Relaxed structures: In0.9375Ga0.0625As/AlAs0.1875Sb0.8125 on AlAs0.375Sb0.625(001)

Each layer is strained to the substrate's lattice, and an alloy is one quasirandom cell.

Bulk AlAs0.1875Sb0.8125, strained in its (001) plane (AlAs0.1875Sb0.8125), relaxed in r2SCAN+rVV10:
{"group": "C2", "cell": {"a": 11.954, "b": 11.954, "c": 12.315, "beta": 90.0}, "sites": [["Al", "4c", 0.1137, 0.1247, 0.8756], ["Al", "4c", 0.1186, 0.119, 0.3673], ["Al", "4c", 0.119, 0.8819, 0.1322], ["Al", "4c", 0.1196, 0.8826, 0.6343], ["Al", "4c", 0.1198, 0.3667, 0.1153], ["Al", "4c", 0.1261, 0.6258, 0.8771], ["Al", "4c", 0.1263, 0.3739, 0.6229], ["Al", "4c", 0.127, 0.6254, 0.3752], ["As", "2a", 0, 0.2443, 0], ["As", "4c", 0.0006, 0.0028, 0.7528], ["Sb", "2a", 0, 0.7549, 0], ["Sb", "2b", 0, 0.2454, 0.5], ["Sb", "2b", 0, 0.7549, 0.5], ["Sb", "4c", 0.0007, 0.4974, 0.2475], ["Sb", "4c", 0.2451, 0.0003, 0.4999], ["Sb", "4c", 0.2461, 0.9994, 0.9996], ["Sb", "4c", 0.248, 0.2505, 0.2483], ["Sb", "4c", 0.248, 0.2499, 0.753]]}

A superlattice of the two layers (24 Al, 29 As, 1 Ga, 23 In and 19 Sb atoms), relaxed in r2SCAN:
96
Lattice="8.4527 0 0 0 8.4527 0 0 0 36.9096" pbc="T T T"
In 0.002 0.084 0.71
In 0.037 4.132 0.673
In 4.229 0.018 0.813
In 4.191 4.208 0.774
As 6.368 4.199 2.244
As 2.087 0.035 2.318
As 6.371 0.025 2.303
As 2.085 4.186 2.322
In 2.088 6.339 3.826
In 6.369 6.323 3.801
In 2.11 2.109 3.928
In 6.344 2.129 3.861
As 4.237 6.335 5.342
As 4.256 2.116 5.444
As 8.446 6.335 5.394
As 8.424 2.116 5.455
In 4.253 4.263 6.956
In 8.427 4.251 6.978
In 4.255 8.415 6.951
In 8.424 8.426 6.972
As 2.119 4.23 8.473
As 2.119 8.448 8.472
As 6.334 4.33 8.57
As 6.334 8.348 8.569
In 2.115 2.115 10.016
In 6.338 2.112 10.013
In 2.114 6.337 10.02
Ga 6.338 6.338 10.018
As 4.329 6.335 11.464
As 8.35 6.335 11.463
As 4.23 2.118 11.559
As 8.449 2.117 11.561
In 4.265 4.253 13.075
In 8.413 4.255 13.08
In 4.248 8.426 13.056
In 8.431 8.423 13.062
As 2.117 4.258 14.582
As 2.117 8.422 14.585
As 6.335 8.443 14.634
As 6.335 4.238 14.69
In 2.113 2.118 16.101
In 6.337 2.085 16.197
In 2.128 6.336 16.173
In 6.325 6.37 16.23
As 0.033 2.096 17.719
As 4.19 2.095 17.728
As 0.024 6.361 17.751
As 4.202 6.359 17.805
Al 0.001 4.222 19.013
Al 0.1 0.009 19.084
Al 4.12 0.033 19.126
Al 4.223 4.195 19.057
As 2.088 0.034 20.57
Sb 6.358 0.031 20.568
Sb 2.091 4.203 20.596
Sb 6.36 4.193 20.625
Al 2.103 6.455 21.99
Al 2.017 2.01 22.097
Al 6.343 6.37 22.119
Al 6.458 2.076 22.227
As 0.053 2.062 23.64
Sb 4.196 2.072 23.626
Sb 0.041 6.37 23.633
Sb 4.18 6.386 23.624
Al 0.027 4.115 25.049
Al 4.209 4.226 25.137
Al 0.099 0.089 25.165
Al 4.117 0.006 25.258
As 2.086 0.018 26.671
Sb 6.357 0.015 26.671
Sb 2.092 4.215 26.685
Sb 6.365 4.211 26.674
Al 2.109 2.005 28.148
Al 2.096 6.453 28.129
Al 6.355 6.36 28.248
Al 6.339 2.095 28.271
Sb 0.041 2.07 29.785
Sb 4.18 2.07 29.78
Sb 0.043 6.388 29.783
Sb 4.184 6.384 29.781
Al 0.035 4.23 31.288
Al 4.192 4.213 31.308
Al 0.1 0.002 31.426
Al 4.118 0.017 31.441
Sb 6.354 4.199 32.848
As 2.095 0.029 32.902
Sb 6.348 0.018 32.899
Sb 2.1 4.213 32.909
Al 2.114 6.456 34.329
Al 2.017 2.014 34.42
Al 6.331 6.324 34.415
Al 6.455 2.117 34.5
As 0.031 2.09 35.902
Sb 4.214 2.094 35.907
Sb 0.023 6.353 35.919
Sb 4.196 6.359 35.939
